Relaxed structures: CuZn(110) on BeAl2O4(100) (olivine structure)

The metal film is strained to fit the substrate, and the learned potential PET-MAD placed it. DFT then relaxed the substrate's upper half and the film's two nearest planes, with the rest of the film rigid.

The strained film alone (32 Cu and 32 Zn atoms), relaxed in r2SCAN+rVV10:
64
Lattice="0 -8.831 0 10.9279 -4.4155 0 0 0 27.6673" pbc="T T F"
Zn 8.376 -5.191 14.411
Zn 1.499 -8.323 15.656
Zn 0.384 -4.316 15.685
Zn 3.67 -9.631 15.888
Zn 6.427 -8.626 15.851
Zn 9.218 -7.396 15.874
Zn 2.327 -5.861 15.893
Cu 10.641 -11.123 16.04
Cu 5.712 -10.986 16.023
Cu 7.005 -6.264 16.042
Cu 8.455 -9.989 16.084
Cu 4.47 -7.121 16.092
Cu 9.954 -4.798 16.133
Zn 5.244 -4.621 16.07
Cu 3.094 -3.315 16.131
Cu 1.013 -1.908 16.1
Cu 7.675 -3.631 16.199
Cu 9.285 -11.811 17.984
Zn 7.132 -10.604 18.028
Zn 9.903 -9.303 17.965
Cu 5.093 -9.149 18.005
Zn 0.432 -8.805 18.034
Cu 7.808 -7.942 17.958
Zn 3.011 -7.776 17.976
Cu 10.424 -6.758 18.011
Cu 3.611 -5.274 17.959
Zn 8.316 -5.35 18.006
Zn 1.568 -3.798 18.01
Cu 2.476 -1.453 18.037
Zn 5.749 -6.543 18.1
Cu 1.015 -6.302 18.087
Zn 4.565 -2.903 18.063
Zn 10.56 -11.309 20.038
Cu 5.779 -11.033 20.038
Cu 8.511 -9.93 20.038
Zn 3.73 -9.654 20.038
Zn 6.462 -8.55 20.038
Cu 1.681 -8.274 20.038
Zn 9.194 -7.446 20.038
Cu 4.413 -7.17 20.038
Cu 7.145 -6.066 20.038
Zn 2.364 -5.79 20.038
Cu 9.877 -4.962 20.038
Zn 5.096 -4.686 20.038
Cu 0.315 -4.41 20.038
Zn 7.828 -3.582 20.038
Cu 3.047 -3.306 20.038
Zn 0.998 -1.926 20.038
Cu 9.194 -11.861 22.093
Zn 7.145 -10.482 22.093
Zn 9.877 -9.378 22.093
Cu 5.096 -9.102 22.093
Zn 0.315 -8.826 22.093
Cu 7.828 -7.998 22.093
Zn 3.047 -7.722 22.093
Cu 10.56 -6.894 22.093
Zn 5.779 -6.618 22.093
Cu 0.998 -6.342 22.093
Zn 8.511 -5.514 22.093
Cu 3.73 -5.238 22.093
Cu 6.462 -4.134 22.093
Zn 1.681 -3.858 22.093
Zn 4.413 -2.754 22.093
Cu 2.364 -1.375 22.093

The substrate's slab alone (32 Al, 16 Be and 64 O atoms), relaxed in r2SCAN+rVV10:
112
Lattice="0 -8.831 0 10.9279 -4.4155 0 0 0 27.6673" pbc="T T F"
O 2.813 -9.916 5.5
O 5.38 -9.916 5.5
O 8.277 -9.916 5.5
O 10.844 -9.916 5.5
Al 1.365 -9.101 5.519
Al 6.828 -9.101 5.519
O 2.813 -5.5 5.5
O 5.38 -5.501 5.5
O 8.277 -5.5 5.5
O 10.844 -5.501 5.5
Al 1.365 -4.686 5.519
Al 6.828 -4.686 5.519
Be 4.097 -9.162 6.069
Be 9.56 -9.162 6.069
Be 4.097 -4.747 6.069
Be 9.56 -4.747 6.069
O 9.561 -12.077 6.333
O 4.097 -7.661 6.333
O 9.561 -7.661 6.333
O 4.097 -3.246 6.333
O 1.365 -7.681 6.449
O 6.829 -7.681 6.449
O 1.365 -3.266 6.449
O 6.829 -3.266 6.449
Al 8.264 -11.068 7.04
Al 10.858 -11.068 7.04
Al 2.8 -6.652 7.04
Al 5.394 -6.652 7.04
Al 8.264 -6.652 7.04
Al 10.858 -6.652 7.04
Al 2.8 -2.237 7.04
Al 5.394 -2.237 7.04
O 4.097 -9.924 7.7
O 9.561 -9.924 7.7
O 4.097 -5.509 7.7
O 9.561 -5.509 7.7
O 6.829 -10.069 7.851
O 1.365 -5.653 7.851
O 6.829 -5.653 7.851
O 1.365 -1.238 7.851
Be 1.365 -8.529 8.078
Be 6.829 -8.529 8.078
Be 1.365 -4.114 8.078
Be 6.829 -4.114 8.078
O 0.095 -7.742 8.639
O 2.635 -7.742 8.639
O 5.559 -7.742 8.639
O 8.099 -7.742 8.639
O 0.095 -3.327 8.639
O 2.635 -3.327 8.639
O 5.559 -3.327 8.639
O 8.099 -3.327 8.639
Al 4.098 -8.807 9.202
Al 9.562 -8.807 9.202
Al 4.098 -4.392 9.202
Al 9.562 -4.392 9.202
Al 6.829 -11.02 9.655
Al 1.365 -6.605 9.655
Al 6.829 -6.605 9.655
Al 1.365 -2.189 9.655
O 2.827 -9.952 10.2
O 5.367 -9.952 10.2
O 8.291 -9.952 10.2
O 10.831 -9.952 10.2
O 2.827 -5.536 10.2
O 5.367 -5.537 10.2
O 8.291 -5.536 10.2
O 10.831 -5.537 10.2
Be 9.561 -10.739 10.757
Be 4.097 -6.324 10.757
Be 9.561 -6.324 10.757
Be 4.097 -1.909 10.757
O 9.561 -12.278 10.988
O 4.097 -7.863 10.988
O 9.561 -7.863 10.988
O 4.097 -3.447 10.988
O 1.365 -7.722 11.142
O 6.829 -7.722 11.142
O 1.365 -3.306 11.142
O 6.829 -3.306 11.142
Al 2.663 -8.864 11.8
Al 5.531 -8.864 11.8
Al 8.127 -8.864 11.8
Al 0.067 -4.448 11.8
Al 2.663 -4.448 11.8
Al 5.531 -4.448 11.8
Al 8.127 -4.448 11.8
Al 0.067 -0.033 11.8
O 4.097 -9.891 12.392
O 9.561 -9.891 12.392
O 4.097 -5.476 12.392
O 9.561 -5.476 12.392
O 6.829 -9.873 12.506
O 1.365 -5.458 12.505
O 6.829 -5.458 12.506
O 1.365 -1.042 12.506
Be 6.829 -11.373 12.776
Be 1.365 -6.958 12.776
Be 6.829 -6.958 12.776
Be 1.365 -2.543 12.776
Al 9.561 -11.313 13.319
O 0.081 -7.712 13.341
O 2.649 -7.712 13.341
O 5.545 -7.712 13.341
O 8.113 -7.712 13.341
Al 4.097 -6.898 13.319
Al 9.561 -6.898 13.319
O 0.081 -3.296 13.341
O 2.649 -3.296 13.341
O 5.545 -3.296 13.341
O 8.113 -3.296 13.341
Al 4.097 -2.482 13.319

The strained film alone (32 Cu and 32 Zn atoms), relaxed in r2SCAN+rVV10:
64
Lattice="0 -8.831 0 10.9279 -4.4155 0 0 0 27.6673" pbc="T T F"
Zn 10.397 -11.939 15.526
Zn 6.299 -9.179 15.526
Zn 9.031 -8.075 15.526
Zn 2.201 -6.42 15.526
Zn 4.933 -5.316 15.526
Zn 7.665 -4.212 15.526
Zn 0.835 -2.556 15.526
Zn 3.567 -1.452 15.526
Cu 8.348 -10.559 15.701
Cu 1.518 -8.903 15.701
Cu 4.25 -7.799 15.701
Cu 6.982 -6.695 15.701
Cu 9.714 -5.592 15.701
Cu 0.152 -5.04 15.701
Cu 2.884 -3.936 15.701
Cu 5.616 -2.832 15.701
Cu 4.933 -9.73 17.635
Cu 7.665 -8.626 17.635
Cu 10.397 -7.523 17.635
Cu 0.835 -6.971 17.635
Cu 3.567 -5.867 17.635
Cu 6.299 -4.763 17.635
Cu 9.031 -3.659 17.635
Cu 2.201 -2.003 17.635
Zn 6.982 -11.11 17.683
Zn 9.714 -10.006 17.683
Zn 2.884 -8.351 17.683
Zn 5.616 -7.247 17.683
Zn 8.348 -6.143 17.683
Zn 1.518 -4.487 17.683
Zn 4.25 -3.383 17.683
Zn 0.152 -0.623 17.683
Zn 10.397 -11.936 19.689
Cu 8.348 -10.557 19.689
Zn 6.299 -9.177 19.689
Cu 1.518 -8.901 19.689
Zn 9.031 -8.073 19.689
Cu 4.25 -7.797 19.689
Cu 6.982 -6.693 19.689
Zn 2.201 -6.417 19.689
Cu 9.714 -5.589 19.689
Zn 4.933 -5.313 19.689
Cu 0.152 -5.037 19.689
Zn 7.665 -4.209 19.689
Cu 2.884 -3.933 19.689
Cu 5.616 -2.83 19.689
Zn 0.835 -2.554 19.689
Zn 3.567 -1.45 19.689
Zn 6.982 -11.109 21.744
Zn 9.714 -10.005 21.744
Cu 4.933 -9.729 21.744
Cu 7.665 -8.625 21.744
Zn 2.884 -8.349 21.744
Cu 10.397 -7.521 21.744
Zn 5.616 -7.245 21.744
Cu 0.835 -6.969 21.744
Zn 8.348 -6.141 21.744
Cu 3.567 -5.865 21.744
Cu 6.299 -4.761 21.744
Zn 1.518 -4.485 21.744
Cu 9.031 -3.657 21.744
Zn 4.25 -3.381 21.744
Cu 2.201 -2.002 21.744
Zn 0.152 -0.622 21.744
